Relaxed structures: C2/c Lu2SiO5(10-1) on P42/mnm SnO2(110)

1 cell of Lu2SiO5(10-1) on 4 of SnO2(110), with [010] along [1-10]; the film is strained by +4.6% and +2.4% in the plane and −2.2% along its normal. The learned potential PET-MAD placed the film on the substrate, for up to three pairs of terminations. DFT then relaxed up to 6 Å on each side of the interface, with the rest of the substrate held and the rest of the film rigid, and the same atoms of each slab alone.

The interface (32 Lu, 176 O, 16 Si and 48 Sn atoms), relaxed in r2SCAN+rVV10:
272
Lattice="0 6.7203 0 -12.8193 0 0 0 0 53.76" pbc="T T F"
O -9.616 0 7.282
O -6.411 0 7.282
O -3.206 0 7.282
O -0.001 0 7.282
Sn -11.217 6.716 8.448
Sn -8.012 6.716 8.448
Sn -4.808 6.716 8.448
Sn -1.603 6.716 8.448
O -11.217 2.111 8.456
O -8.012 2.111 8.456
O -4.807 2.111 8.456
O -1.602 2.111 8.456
O -11.218 4.6 8.453
O -8.013 4.6 8.453
O -4.808 4.6 8.453
O -1.603 4.6 8.453
Sn -9.616 3.356 8.718
Sn -6.411 3.356 8.718
Sn -3.206 3.356 8.718
Sn -0.001 3.356 8.718
O -12.818 6.716 9.895
O -9.613 6.716 9.895
O -6.408 6.716 9.895
O -3.203 6.716 9.895
O -9.615 3.359 10.711
O -6.41 3.359 10.711
O -3.205 3.359 10.711
O 0 3.359 10.711
Sn -9.615 6.718 11.942
Sn -6.41 6.718 11.942
Sn -3.205 6.718 11.942
Sn 0 6.718 11.942
O -11.217 1.313 11.989
O -8.012 1.313 11.989
O -4.807 1.313 11.989
O -1.602 1.313 11.989
Sn -11.217 3.358 12.031
Sn -8.012 3.358 12.031
Sn -4.808 3.358 12.031
Sn -1.603 3.358 12.031
O -11.217 5.403 11.99
O -8.012 5.403 11.99
O -4.807 5.403 11.99
O -1.603 5.403 11.99
O -9.614 3.36 13.288
O -6.41 3.36 13.288
O -3.205 3.36 13.288
O 0 3.36 13.288
O -9.614 0 14.036
O -6.41 0 14.036
O -3.205 0 14.036
O 0 0 14.036
Sn -11.217 0 15.342
Sn -8.012 0 15.342
Sn -4.807 0 15.342
Sn -1.602 0 15.342
O -11.217 2.054 15.342
O -8.012 2.054 15.342
O -4.807 2.054 15.342
O -1.602 2.054 15.342
Sn -9.614 3.36 15.342
Sn -6.41 3.36 15.342
Sn -3.205 3.36 15.342
Sn 0 3.36 15.342
O -11.217 4.666 15.342
O -8.012 4.666 15.342
O -4.807 4.666 15.342
O -1.602 4.666 15.342
O -9.614 0 16.648
O -6.41 0 16.648
O -3.205 0 16.648
O 0 0 16.648
O -9.614 3.36 17.396
O -6.41 3.36 17.396
O -3.205 3.36 17.396
O 0 3.36 17.396
Sn -9.614 0 18.702
Sn -6.41 0 18.702
Sn -3.205 0 18.702
Sn 0 0 18.702
O -11.217 1.306 18.702
O -8.012 1.306 18.702
O -4.807 1.306 18.702
O -1.602 1.306 18.702
Sn -11.217 3.36 18.702
Sn -8.012 3.36 18.702
Sn -4.807 3.36 18.702
Sn -1.602 3.36 18.702
O -11.217 5.414 18.702
O -8.012 5.414 18.702
O -4.807 5.414 18.702
O -1.602 5.414 18.702
O -9.614 3.36 20.008
O -6.41 3.36 20.008
O -3.205 3.36 20.008
O 0 3.36 20.008
O -9.614 0 20.756
O -6.41 0 20.756
O -3.205 0 20.756
O 0 0 20.756
Sn -11.221 0.009 21.999
Sn -8.009 0.007 22.046
O -4.803 2.039 22.028
O -11.206 2.055 22.026
O -11.213 4.682 22.027
O -4.797 4.667 22.026
Sn -4.811 6.712 21.999
Sn -1.599 6.714 22.046
O -1.6 2.048 22.102
O -8.02 2.059 22.081
Sn -3.215 3.349 22.105
Sn -12.804 3.365 22.092
Sn -9.625 3.373 22.105
Sn -6.395 3.357 22.092
O -8.01 4.673 22.102
O -1.61 4.662 22.081
O -12.78 0.008 23.335
O -3.248 0.004 23.316
O -9.657 6.717 23.316
O -6.37 6.713 23.335
O -12.715 3.365 24.128
O -6.305 3.359 24.128
O -3.264 3.325 24.187
O -9.674 3.399 24.187
O -7.958 1.369 25.156
O -1.547 5.354 25.157
Sn -9.596 0.173 25.293
Sn -3.186 6.55 25.294
Sn -0.062 0.01 25.352
O -1.673 1.227 25.356
Sn -1.538 3.303 25.404
Sn -7.948 3.421 25.404
O -8.082 5.497 25.357
Sn -6.472 6.714 25.351
O -11.291 1.321 25.548
O -4.882 5.403 25.55
Sn -4.768 3.302 25.693
Sn -11.178 3.421 25.693
O -4.776 1.159 25.805
O -11.187 5.564 25.806
O -3.006 3.267 26.82
O -0.048 3.312 26.758
O -6.457 3.41 26.758
O -9.416 3.459 26.821
O -9.44 0.664 27.291
O -3.029 6.061 27.292
O -6.837 0.132 27.51
O -0.427 6.593 27.51
Lu -4.782 0.302 28.089
Lu -11.193 6.422 28.091
Si -8.17 0.641 28.326
Si -1.759 6.085 28.328
O -4.569 2.225 28.52
O -10.983 4.499 28.523
Lu -2.501 2.691 29.008
Lu -8.915 4.034 29.008
O -7.911 2.008 29.167
O -1.5 4.717 29.169
O -8.841 6.258 29.347
O -2.43 0.468 29.35
O -0.29 2.271 29.892
O -6.702 4.455 29.891
O -5.563 0.228 30.107
Lu -5.845 2.486 30.141
Lu -12.258 4.242 30.146
O -11.976 6.498 30.11
Si -12.563 1.116 30.913
O -3.576 2.432 30.872
O -9.993 4.302 30.872
Si -6.152 5.611 30.909
Lu -3.142 0.092 31.441
Lu -9.548 6.641 31.436
O -11.162 1.574 31.64
O -4.754 5.151 31.64
O -0.968 0.687 31.897
O -7.378 6.043 31.891
O -6.03 2.672 32.313
O -12.455 4.031 32.323
O -8.646 1.797 32.428
O -2.24 4.944 32.451
Lu -10.263 3.343 32.696
Lu -3.856 3.379 32.704
O -3.424 1.058 33.247
Si -7.314 2.3 33.25
O -9.826 5.675 33.246
Si -0.912 4.419 33.262
Lu -1.239 0.893 34.038
Lu -7.652 5.812 34.026
O -1.508 3.124 34.104
O -7.872 3.598 34.093
O -6.854 1.175 34.328
O -0.411 5.559 34.323
O -11.925 1.159 34.656
O -5.482 5.543 34.655
O -4.466 3.121 34.889
O -10.833 3.597 34.88
Lu -11.098 5.825 34.944
Lu -4.689 0.908 34.956
O -2.51 1.042 35.737
Si -11.427 2.298 35.719
Si -5.025 4.419 35.734
O -8.911 5.662 35.738
Lu -8.464 3.369 36.275
Lu -2.093 3.357 36.27
O -10.082 1.825 36.517
O -3.683 4.954 36.513
O -12.69 2.636 36.682
O -6.269 3.995 36.694
O -4.949 0.717 37.124
O -11.368 6.081 37.113
O -7.558 1.533 37.289
O -1.137 5.124 37.297
Lu -2.725 0 37.535
Lu -9.177 6.717 37.535
Si -6.212 1.059 38.087
O -2.307 2.315 38.071
O -8.724 4.418 38.072
Si -12.614 5.66 38.075
O -0.352 0.237 38.919
Lu -0.132 2.452 38.852
Lu -6.538 4.253 38.863
O -6.808 6.484 38.929
O -5.711 2.199 39.148
O -12.154 4.535 39.154
O -10.782 2.183 39.48
O -4.406 4.52 39.481
O -3.314 0.237 39.706
O -9.766 6.481 39.714
Lu -3.578 2.465 39.77
Lu -9.989 4.269 39.782
Si -3.908 5.658 40.544
Si -10.325 1.059 40.559
O -1.391 2.301 40.564
O -7.81 4.402 40.562
Lu -0.945 0.009 41.1
Lu -7.393 6.718 41.096
O -2.562 5.146 41.325
O -8.983 1.554 41.356
O -5.152 6.02 41.536
O -11.571 0.709 41.552
O -3.855 2.658 41.934
O -10.262 4.057 41.943
O -6.451 1.748 42.108
O -0.033 4.963 42.112
Lu -8.044 3.352 42.383
Lu -1.635 3.371 42.371
Si -5.108 2.274 42.887
Si -11.514 4.44 42.898
O -1.232 0.947 42.96
O -7.647 5.759 42.952
O -5.776 3.598 43.638
O -12.181 3.119 43.653
Lu -11.854 0.87 43.809
Lu -5.442 5.85 43.789
O -4.64 1.178 44.005
O -11.046 5.543 44.011
O -2.36 3.101 44.41
O -8.77 3.621 44.421
Lu -2.388 0.9 44.665
O -9.761 1.122 44.741
O -3.356 5.597 44.729
Lu -8.791 5.823 44.667
O -0.396 1.24 45.497
O -6.796 5.48 45.487
Si -9.326 2.511 45.563
Si -2.918 4.21 45.551
Lu -12.723 3.243 45.783
Lu -6.311 3.476 45.775
O -10.654 3.142 46.242
O -4.242 3.573 46.232
O -7.961 2.287 46.409
O -1.555 4.436 46.4

The strained slab of C2/c Lu2SiO5(10-1) alone (32 Lu, 80 O and 16 Si atoms), relaxed in r2SCAN+rVV10:
128
Lattice="0 6.7203 0 -12.8193 0 0 0 0 32" pbc="T T F"
O -9.657 1.081 6.586
O -3.245 5.65 6.589
O -6.953 0.267 6.717
O -0.543 6.465 6.72
Lu -4.894 0.15 7.145
Lu -11.304 6.581 7.149
Si -8.288 0.851 7.426
Si -1.877 5.881 7.431
O -4.402 2.125 7.473
O -10.816 4.604 7.475
O -7.859 2.229 8.266
Lu -2.43 2.482 8.305
Lu -8.843 4.248 8.303
O -1.448 4.502 8.27
O -2.414 0.303 8.541
O -8.827 6.427 8.535
O -0.169 2.207 8.932
O -6.58 4.523 8.929
Lu -5.757 2.492 9.144
Lu -12.171 4.239 9.147
O -5.448 0.252 9.256
O -11.861 6.478 9.261
Si -12.514 1.086 10.024
O -3.582 2.417 9.985
O -9.997 4.32 9.984
Si -6.102 5.645 10.02
Lu -9.568 0.014 10.551
Lu -3.162 0.001 10.557
O -11.159 1.601 10.795
O -4.751 5.128 10.794
O -0.944 0.7 10.988
O -7.354 6.034 10.98
O -6.041 2.656 11.353
O -12.465 4.051 11.362
O -8.654 1.81 11.551
O -2.248 4.934 11.575
Lu -10.266 3.362 11.814
Lu -3.859 3.364 11.822
O -3.405 1.059 12.337
Si -7.295 2.3 12.339
O -9.808 5.676 12.335
Si -0.894 4.42 12.352
Lu -1.22 0.894 13.127
Lu -7.633 5.813 13.116
O -1.49 3.125 13.194
O -7.853 3.598 13.183
O -6.836 1.176 13.418
O -0.393 5.56 13.413
O -11.907 1.16 13.746
O -5.464 5.544 13.745
Lu -4.671 0.909 14.046
O -4.448 3.122 13.979
O -10.815 3.598 13.97
Lu -11.079 5.826 14.034
O -2.492 1.043 14.826
Si -11.409 2.299 14.809
Si -5.006 4.42 14.823
O -8.892 5.662 14.828
Lu -8.446 3.369 15.365
Lu -2.075 3.358 15.36
O -10.063 1.825 15.606
O -3.664 4.955 15.603
O -12.672 2.636 15.772
O -6.251 3.995 15.784
O -4.931 0.717 16.214
O -11.35 6.082 16.202
O -7.539 1.534 16.379
O -1.119 5.125 16.386
Lu -2.707 0.001 16.625
Lu -9.159 6.718 16.624
Si -6.194 1.06 17.177
O -2.288 2.316 17.161
O -8.705 4.419 17.162
Si -12.595 5.66 17.165
Lu -0.114 2.453 17.941
O -0.334 0.238 18.008
Lu -6.52 4.254 17.952
O -6.789 6.485 18.019
O -5.693 2.2 18.238
O -12.136 4.536 18.243
O -10.763 2.184 18.57
O -4.387 4.521 18.571
O -3.296 0.238 18.795
O -9.748 6.482 18.804
Lu -3.56 2.466 18.859
Lu -9.971 4.269 18.871
Si -10.306 1.06 19.649
Si -3.889 5.659 19.634
O -1.373 2.302 19.653
O -7.792 4.403 19.651
Lu -0.927 0.009 20.19
Lu -7.375 6.718 20.185
O -8.964 1.554 20.445
O -2.544 5.146 20.415
O -11.552 0.71 20.641
O -5.133 6.021 20.625
O -3.837 2.658 21.023
O -10.244 4.058 21.032
O -6.433 1.749 21.198
O -0.014 4.963 21.201
Lu -8.025 3.353 21.472
Lu -1.617 3.372 21.46
O -1.214 0.948 22.05
Si -5.09 2.275 21.976
Si -11.495 4.441 21.988
O -7.629 5.759 22.042
O -12.163 3.12 22.742
O -5.758 3.599 22.728
Lu -11.835 0.871 22.898
Lu -5.424 5.851 22.878
O -4.622 1.179 23.095
O -11.027 5.544 23.1
O -2.342 3.102 23.499
O -8.752 3.622 23.51
Lu -2.37 0.901 23.755
O -9.743 1.123 23.831
O -3.337 5.598 23.819
Lu -8.772 5.824 23.757
O -0.378 1.241 24.586
Si -2.9 4.211 24.641
O -6.778 5.481 24.577
Si -9.308 2.512 24.653
Lu -12.705 3.244 24.872
Lu -6.292 3.477 24.864
O -10.636 3.143 25.332
O -4.224 3.574 25.322
O -7.943 2.288 25.498
O -1.536 4.436 25.489
